Relaxed structures from a DFT study of CHCHCHCCH adsorbed on Si-terminated MnP-type RhSi(011) (axes b < a < c)

They can include metastable forms and reference structures, such as a clean host or a free molecule. Learned potentials proposed many of the starting structures, and made any amorphous part.

A slab (C5H4Rh48Si48), relaxed in rev-vdW-DF2 with the first 48 atoms held:
105
Lattice="13.2151 0 0 -5.5688 11.9845 0 0 0 25" pbc="T T F"
Si 12.645 1.027 6
Si 5.431 1.414 6
Si 7.949 4.023 6
Si 0.735 4.41 6
Si 3.253 7.019 6
Si 9.255 7.406 6
Si -1.443 10.016 6
Si 4.559 10.403 6
Rh 10.353 0.718 6.726
Rh 1.421 2.201 6.726
Rh 5.657 3.714 6.726
Rh 9.94 5.197 6.726
Rh 0.961 6.71 6.726
Rh 5.244 8.194 6.726
Rh -3.735 9.707 6.726
Rh 0.548 11.19 6.726
Rh 3.475 0.243 6.992
Rh 7.711 1.756 6.992
Rh -1.221 3.239 6.992
Rh 3.015 4.752 6.992
Rh 7.298 6.235 6.992
Rh -1.681 7.748 6.992
Rh 2.602 9.231 6.992
Rh 6.838 10.744 6.992
Si 3.701 2.543 7.718
Si 9.702 2.93 7.718
Si -0.995 5.539 7.718
Si 5.006 5.926 7.718
Si 7.524 8.535 7.718
Si 0.31 8.922 7.718
Si 2.828 11.531 7.718
Si -4.386 11.918 7.718
Si 0.161 2.173 8.795
Si 6.162 2.559 8.795
Si 8.68 5.169 8.795
Si 1.466 5.556 8.795
Si 3.984 8.165 8.795
Si -3.23 8.552 8.795
Si -0.712 11.161 8.795
Si 5.289 11.548 8.795
Rh 6.848 0.35 9.521
Rh 11.084 1.863 9.521
Rh 2.152 3.346 9.521
Rh 6.388 4.859 9.521
Rh -2.544 6.343 9.521
Rh 1.692 7.856 9.521
Rh 5.975 9.339 9.521
Rh -3.004 10.852 9.521
Rh 4.227 1.394 9.721
Rh 8.44 2.926 9.727
Rh -0.473 4.39 9.731
Rh 3.747 5.914 9.74
Rh 8.052 7.394 9.743
Rh -0.955 8.916 9.731
Rh 3.367 10.408 9.763
Rh 7.56 11.889 9.758
Si 9.114 0.745 10.475
Si 1.938 1.079 10.478
Si 4.431 3.698 10.487
Si 10.445 4.077 10.502
Si -0.277 6.702 10.474
Si 5.765 7.06 10.48
Si 8.254 9.706 10.499
Si 1.05 10.077 10.47
Si 11.688 0.82 11.575
Si 4.755 9.38 11.623
Si 5.633 0.459 11.665
Si 0.927 3.438 11.67
Si 7.032 3.757 11.685
Si 9.427 6.41 11.682
Si 2.311 6.756 11.668
Si -2.442 9.8 11.697
Rh 3.324 0.17 12.221
Rh -1.365 3.143 12.243
Rh -1.712 7.563 12.242
Rh 2.419 9.121 12.223
Rh 7.752 1.538 12.273
Rh 3.012 4.551 12.27
Rh 7.134 6.131 12.268
Rh 4.131 11.505 12.425
Rh 0.701 1.132 12.46
Rh 5.019 2.621 12.5
Rh 9.256 4.106 12.533
Rh 0.304 5.621 12.486
Rh 4.545 7.138 12.497
Rh 8.789 8.615 12.463
Rh -0.175 10.146 12.48
Rh 6.746 10.66 12.499
Si 5.244 4.914 13.048
Si 0.521 7.93 13.017
Si 2.699 2.296 13.064
Si -1.984 5.309 13.056
Si 6.534 8.317 13.078
Si 1.827 11.306 13.067
Si 10.03 1.863 13.249
Si -4.114 10.915 13.266
C 10.513 0.321 14.252
C 6.25 11.659 14.314
H 9.854 0.09 15.103
C -4.032 10.613 15.08
H -3.126 10.186 15.524
C 6.894 11.553 15.53
C -5.064 10.968 15.902
H 11.913 0.012 16.372
H -4.927 10.849 16.984

A slab (C5H4Rh48Si48), relaxed in rev-vdW-DF2 with the first 48 atoms held:
105
Lattice="13.2151 0 0 -5.5688 11.9845 0 0 0 25" pbc="T T F"
Si 12.645 1.027 6
Si 5.431 1.414 6
Si 7.949 4.023 6
Si 0.735 4.41 6
Si 3.253 7.019 6
Si 9.255 7.406 6
Si -1.443 10.016 6
Si 4.559 10.403 6
Rh 10.353 0.718 6.726
Rh 1.421 2.201 6.726
Rh 5.657 3.714 6.726
Rh 9.94 5.197 6.726
Rh 0.961 6.71 6.726
Rh 5.244 8.194 6.726
Rh -3.735 9.707 6.726
Rh 0.548 11.19 6.726
Rh 3.475 0.243 6.992
Rh 7.711 1.756 6.992
Rh -1.221 3.239 6.992
Rh 3.015 4.752 6.992
Rh 7.298 6.235 6.992
Rh -1.681 7.748 6.992
Rh 2.602 9.231 6.992
Rh 6.838 10.744 6.992
Si 3.701 2.543 7.718
Si 9.702 2.93 7.718
Si -0.995 5.539 7.718
Si 5.006 5.926 7.718
Si 7.524 8.535 7.718
Si 0.31 8.922 7.718
Si 2.828 11.531 7.718
Si -4.386 11.918 7.718
Si 0.161 2.173 8.795
Si 6.162 2.559 8.795
Si 8.68 5.169 8.795
Si 1.466 5.556 8.795
Si 3.984 8.165 8.795
Si -3.23 8.552 8.795
Si -0.712 11.161 8.795
Si 5.289 11.548 8.795
Rh 6.848 0.35 9.521
Rh 11.084 1.863 9.521
Rh 2.152 3.346 9.521
Rh 6.388 4.859 9.521
Rh -2.544 6.343 9.521
Rh 1.692 7.856 9.521
Rh 5.975 9.339 9.521
Rh -3.004 10.852 9.521
Rh 8.438 2.919 9.735
Rh -0.468 4.394 9.737
Rh 3.742 5.92 9.745
Rh 8.051 7.387 9.737
Rh -0.954 8.915 9.734
Rh 3.348 10.383 9.721
Rh 7.577 11.917 9.746
Rh 4.241 1.413 9.765
Si 9.111 0.705 10.485
Si 1.954 1.062 10.491
Si 4.453 3.722 10.452
Si 10.439 4.082 10.482
Si -0.293 6.726 10.481
Si 5.776 7.064 10.468
Si 8.259 9.695 10.486
Si 1.053 10.068 10.495
Si 0.902 3.357 11.608
Si 2.245 6.815 11.599
Si 5.596 0.402 11.692
Si 11.676 0.772 11.663
Si 6.954 3.79 11.696
Si 9.457 6.453 11.677
Si 4.75 9.461 11.652
Si -2.357 9.746 11.694
Rh 2.931 4.568 12.172
Rh 2.472 9.143 12.208
Rh 3.294 0.128 12.289
Rh 7.667 1.565 12.256
Rh -1.407 3.137 12.251
Rh 7.143 6.148 12.269
Rh -1.649 7.531 12.312
Rh 6.835 10.554 12.269
Rh 0.309 5.551 12.396
Rh 4.511 7.13 12.429
Rh 0.693 1.137 12.485
Rh 4.916 2.604 12.462
Rh 9.214 4.156 12.494
Rh 8.836 8.614 12.501
Rh -0.129 10.068 12.525
Rh 4.119 11.623 12.507
Si 9.905 1.942 13.033
Si 6.518 8.31 13.037
Si -1.982 5.317 13.06
Si -4.15 10.901 13.065
Si 1.827 11.281 13.079
Si 5.265 4.999 13.195
Si 2.638 2.251 13.271
Si 0.632 7.819 13.322
C 3.024 3.816 14.261
H 1.082 4.696 14.337
C 4.52 3.777 14.361
C 2.162 4.95 14.38
C 1.724 7.402 14.817
C 2.444 6.246 14.993
H 4.999 3.189 15.153
H 2.008 8.25 15.454
H 3.308 6.266 15.671

A slab (C5H4Rh48Si48), relaxed in rev-vdW-DF2 with the first 48 atoms held:
105
Lattice="13.2151 0 0 -5.5688 11.9845 0 0 0 25" pbc="T T F"
Si 12.645 1.027 6
Si 5.431 1.414 6
Si 7.949 4.023 6
Si 0.735 4.41 6
Si 3.253 7.019 6
Si 9.255 7.406 6
Si -1.443 10.016 6
Si 4.559 10.403 6
Rh 10.353 0.718 6.726
Rh 1.421 2.201 6.726
Rh 5.657 3.714 6.726
Rh 9.94 5.197 6.726
Rh 0.961 6.71 6.726
Rh 5.244 8.194 6.726
Rh -3.735 9.707 6.726
Rh 0.548 11.19 6.726
Rh 3.475 0.243 6.992
Rh 7.711 1.756 6.992
Rh -1.221 3.239 6.992
Rh 3.015 4.752 6.992
Rh 7.298 6.235 6.992
Rh -1.681 7.748 6.992
Rh 2.602 9.231 6.992
Rh 6.838 10.744 6.992
Si 3.701 2.543 7.718
Si 9.702 2.93 7.718
Si -0.995 5.539 7.718
Si 5.006 5.926 7.718
Si 7.524 8.535 7.718
Si 0.31 8.922 7.718
Si 2.828 11.531 7.718
Si -4.386 11.918 7.718
Si 0.161 2.173 8.795
Si 6.162 2.559 8.795
Si 8.68 5.169 8.795
Si 1.466 5.556 8.795
Si 3.984 8.165 8.795
Si -3.23 8.552 8.795
Si -0.712 11.161 8.795
Si 5.289 11.548 8.795
Rh 6.848 0.35 9.521
Rh 11.084 1.863 9.521
Rh 2.152 3.346 9.521
Rh 6.388 4.859 9.521
Rh -2.544 6.343 9.521
Rh 1.692 7.856 9.521
Rh 5.975 9.339 9.521
Rh -3.004 10.852 9.521
Rh 4.218 1.38 9.722
Rh 8.443 2.917 9.727
Rh -0.47 4.388 9.732
Rh 8.052 7.39 9.727
Rh -0.953 8.915 9.734
Rh 3.35 10.379 9.731
Rh 3.758 5.946 9.782
Rh 7.578 11.911 9.757
Si 4.429 3.723 10.422
Si 9.136 0.702 10.471
Si 1.944 1.071 10.53
Si 10.447 4.078 10.474
Si -0.286 6.705 10.466
Si 5.796 7.077 10.479
Si 8.25 9.691 10.52
Si 1.059 10.059 10.486
Si 5.599 0.397 11.648
Si 2.25 6.793 11.606
Si 4.784 9.431 11.644
Si 11.747 0.772 11.694
Si 0.941 3.413 11.668
Si 6.991 3.778 11.655
Si 9.403 6.449 11.665
Si -2.41 9.785 11.693
Rh 7.703 1.555 12.223
Rh -1.38 3.155 12.25
Rh 2.968 4.597 12.216
Rh 7.088 6.123 12.241
Rh 3.306 0.156 12.321
Rh 5.013 2.584 12.32
Rh -1.702 7.561 12.258
Rh 2.444 9.135 12.264
Rh 6.829 10.539 12.299
Rh 4.454 7.149 12.431
Rh 9.222 4.144 12.488
Rh 0.3 5.622 12.47
Rh 8.804 8.601 12.534
Rh -0.158 10.126 12.511
Rh 4.145 11.609 12.487
Rh 0.757 1.201 12.552
Si 9.938 1.929 13.016
Si -2.002 5.326 13.024
Si 1.847 11.312 13.028
Si 0.525 7.921 13.052
Si -4.168 10.919 13.091
Si 5.286 4.83 13.2
Si 2.821 2.373 13.299
Si 6.526 8.21 13.316
C 4.947 8.059 14.347
C 2.824 3.931 14.379
C 3.871 4.903 14.454
H 4.595 9.099 14.465
H 1.918 4.164 14.959
C 3.834 5.984 15.43
C 4.365 7.246 15.405
H 4.172 7.824 16.32
H 3.297 5.723 16.351

A slab (C5H4Rh48Si48), relaxed in rev-vdW-DF2 with the first 48 atoms held:
105
Lattice="13.2151 0 0 -5.5688 11.9845 0 0 0 25" pbc="T T F"
Si 12.645 1.027 6
Si 5.431 1.414 6
Si 7.949 4.023 6
Si 0.735 4.41 6
Si 3.253 7.019 6
Si 9.255 7.406 6
Si -1.443 10.016 6
Si 4.559 10.403 6
Rh 10.353 0.718 6.726
Rh 1.421 2.201 6.726
Rh 5.657 3.714 6.726
Rh 9.94 5.197 6.726
Rh 0.961 6.71 6.726
Rh 5.244 8.194 6.726
Rh -3.735 9.707 6.726
Rh 0.548 11.19 6.726
Rh 3.475 0.243 6.992
Rh 7.711 1.756 6.992
Rh -1.221 3.239 6.992
Rh 3.015 4.752 6.992
Rh 7.298 6.235 6.992
Rh -1.681 7.748 6.992
Rh 2.602 9.231 6.992
Rh 6.838 10.744 6.992
Si 3.701 2.543 7.718
Si 9.702 2.93 7.718
Si -0.995 5.539 7.718
Si 5.006 5.926 7.718
Si 7.524 8.535 7.718
Si 0.31 8.922 7.718
Si 2.828 11.531 7.718
Si -4.386 11.918 7.718
Si 0.161 2.173 8.795
Si 6.162 2.559 8.795
Si 8.68 5.169 8.795
Si 1.466 5.556 8.795
Si 3.984 8.165 8.795
Si -3.23 8.552 8.795
Si -0.712 11.161 8.795
Si 5.289 11.548 8.795
Rh 6.848 0.35 9.521
Rh 11.084 1.863 9.521
Rh 2.152 3.346 9.521
Rh 6.388 4.859 9.521
Rh -2.544 6.343 9.521
Rh 1.692 7.856 9.521
Rh 5.975 9.339 9.521
Rh -3.004 10.852 9.521
Rh 4.22 1.4 9.735
Rh 3.747 5.917 9.739
Rh 8.047 7.389 9.733
Rh -0.953 8.916 9.731
Rh 3.354 10.392 9.738
Rh 7.574 11.918 9.748
Rh 8.465 2.951 9.775
Rh -0.477 4.387 9.781
Si 9.109 0.725 10.472
Si 1.916 1.096 10.477
Si 4.425 3.71 10.485
Si 10.473 4.092 10.524
Si -0.274 6.717 10.489
Si 5.754 7.076 10.483
Si 8.24 9.697 10.497
Si 1.056 10.073 10.485
Si 11.687 0.795 11.609
Si 0.948 3.501 11.644
Si 9.47 6.441 11.647
Si 5.603 0.47 11.666
Si 6.997 3.773 11.664
Si 2.314 6.808 11.675
Si 4.75 9.435 11.656
Si -2.4 9.791 11.664
Rh 3.258 0.194 12.237
Rh 7.706 1.556 12.285
Rh 3.013 4.586 12.286
Rh 7.152 6.157 12.256
Rh -1.688 7.593 12.259
Rh 2.438 9.172 12.274
Rh 6.828 10.565 12.289
Rh -1.295 3.195 12.387
Rh 4.145 11.611 12.439
Rh 5.004 2.642 12.505
Rh 9.192 4.099 12.508
Rh 0.322 5.662 12.498
Rh 4.545 7.154 12.507
Rh 8.837 8.63 12.51
Rh -0.177 10.17 12.493
Rh 0.627 1.173 12.7
Si 2.711 2.351 13.041
Si 5.251 4.95 13.049
Si 6.536 8.333 13.05
Si 0.534 7.958 13.053
Si -4.171 10.937 13.078
Si 1.831 11.334 13.052
Si 9.932 1.876 13.182
Si -1.971 5.387 13.197
C -0.536 2.033 14.179
C 11.319 2.288 14.412
C 9.925 5.018 14.447
H 9.262 5.869 14.647
H 0.135 2.457 14.943
C 10.853 2.999 15.593
C 10.109 4.143 15.578
H 9.673 4.474 16.527
H 11.066 2.517 16.553

A slab (C5H4Rh48Si48), relaxed in rev-vdW-DF2 with the first 48 atoms held:
105
Lattice="13.2151 0 0 -5.5688 11.9845 0 0 0 25" pbc="T T F"
Si 12.645 1.027 6
Si 5.431 1.414 6
Si 7.949 4.023 6
Si 0.735 4.41 6
Si 3.253 7.019 6
Si 9.255 7.406 6
Si -1.443 10.016 6
Si 4.559 10.403 6
Rh 10.353 0.718 6.726
Rh 1.421 2.201 6.726
Rh 5.657 3.714 6.726
Rh 9.94 5.197 6.726
Rh 0.961 6.71 6.726
Rh 5.244 8.194 6.726
Rh -3.735 9.707 6.726
Rh 0.548 11.19 6.726
Rh 3.475 0.243 6.992
Rh 7.711 1.756 6.992
Rh -1.221 3.239 6.992
Rh 3.015 4.752 6.992
Rh 7.298 6.235 6.992
Rh -1.681 7.748 6.992
Rh 2.602 9.231 6.992
Rh 6.838 10.744 6.992
Si 3.701 2.543 7.718
Si 9.702 2.93 7.718
Si -0.995 5.539 7.718
Si 5.006 5.926 7.718
Si 7.524 8.535 7.718
Si 0.31 8.922 7.718
Si 2.828 11.531 7.718
Si -4.386 11.918 7.718
Si 0.161 2.173 8.795
Si 6.162 2.559 8.795
Si 8.68 5.169 8.795
Si 1.466 5.556 8.795
Si 3.984 8.165 8.795
Si -3.23 8.552 8.795
Si -0.712 11.161 8.795
Si 5.289 11.548 8.795
Rh 6.848 0.35 9.521
Rh 11.084 1.863 9.521
Rh 2.152 3.346 9.521
Rh 6.388 4.859 9.521
Rh -2.544 6.343 9.521
Rh 1.692 7.856 9.521
Rh 5.975 9.339 9.521
Rh -3.004 10.852 9.521
Rh 4.222 1.391 9.729
Rh 8.44 2.925 9.731
Rh -0.473 4.391 9.74
Rh 3.752 5.921 9.745
Rh -0.952 8.912 9.73
Rh 7.569 11.903 9.75
Rh 8.062 7.406 9.761
Rh 3.364 10.413 9.781
Si 9.126 0.731 10.452
Si 1.944 1.073 10.482
Si 4.431 3.699 10.487
Si 10.452 4.08 10.479
Si -0.269 6.702 10.479
Si 5.773 7.057 10.49
Si 8.272 9.707 10.499
Si 1.053 10.067 10.482
Si 11.708 0.8 11.616
Si 4.741 9.369 11.626
Si 5.595 0.439 11.658
Si 0.927 3.452 11.671
Si 6.997 3.763 11.662
Si 9.424 6.424 11.669
Si 2.302 6.764 11.662
Si -2.442 9.787 11.66
Rh 7.73 1.531 12.238
Rh -1.698 7.559 12.246
Rh 3.302 0.151 12.266
Rh -1.384 3.14 12.274
Rh 3.021 4.559 12.276
Rh 7.118 6.113 12.279
Rh 2.425 9.131 12.265
Rh 6.786 10.559 12.257
Rh 0.702 1.147 12.475
Rh 5.017 2.61 12.498
Rh 9.232 4.141 12.493
Rh 0.307 5.621 12.497
Rh 4.531 7.134 12.486
Rh 8.791 8.558 12.485
Rh -0.184 10.132 12.487
Rh 4.172 11.529 12.595
Si 9.926 1.933 13.012
Si -1.988 5.326 13.041
Si 0.531 7.929 13.041
Si 2.705 2.314 13.051
Si 5.25 4.91 13.079
Si 1.808 11.303 13.052
Si 6.515 8.245 13.236
Si -4.173 10.945 13.218
C 6.207 10.331 14.286
C 5.124 11.102 14.366
C -4.019 9.625 14.528
H -3.006 9.329 14.825
C 6.708 9.181 15.005
C 8.153 8.881 15.073
H 4.743 11.578 15.276
H 8.398 7.991 15.664
H 6.119 8.826 15.858
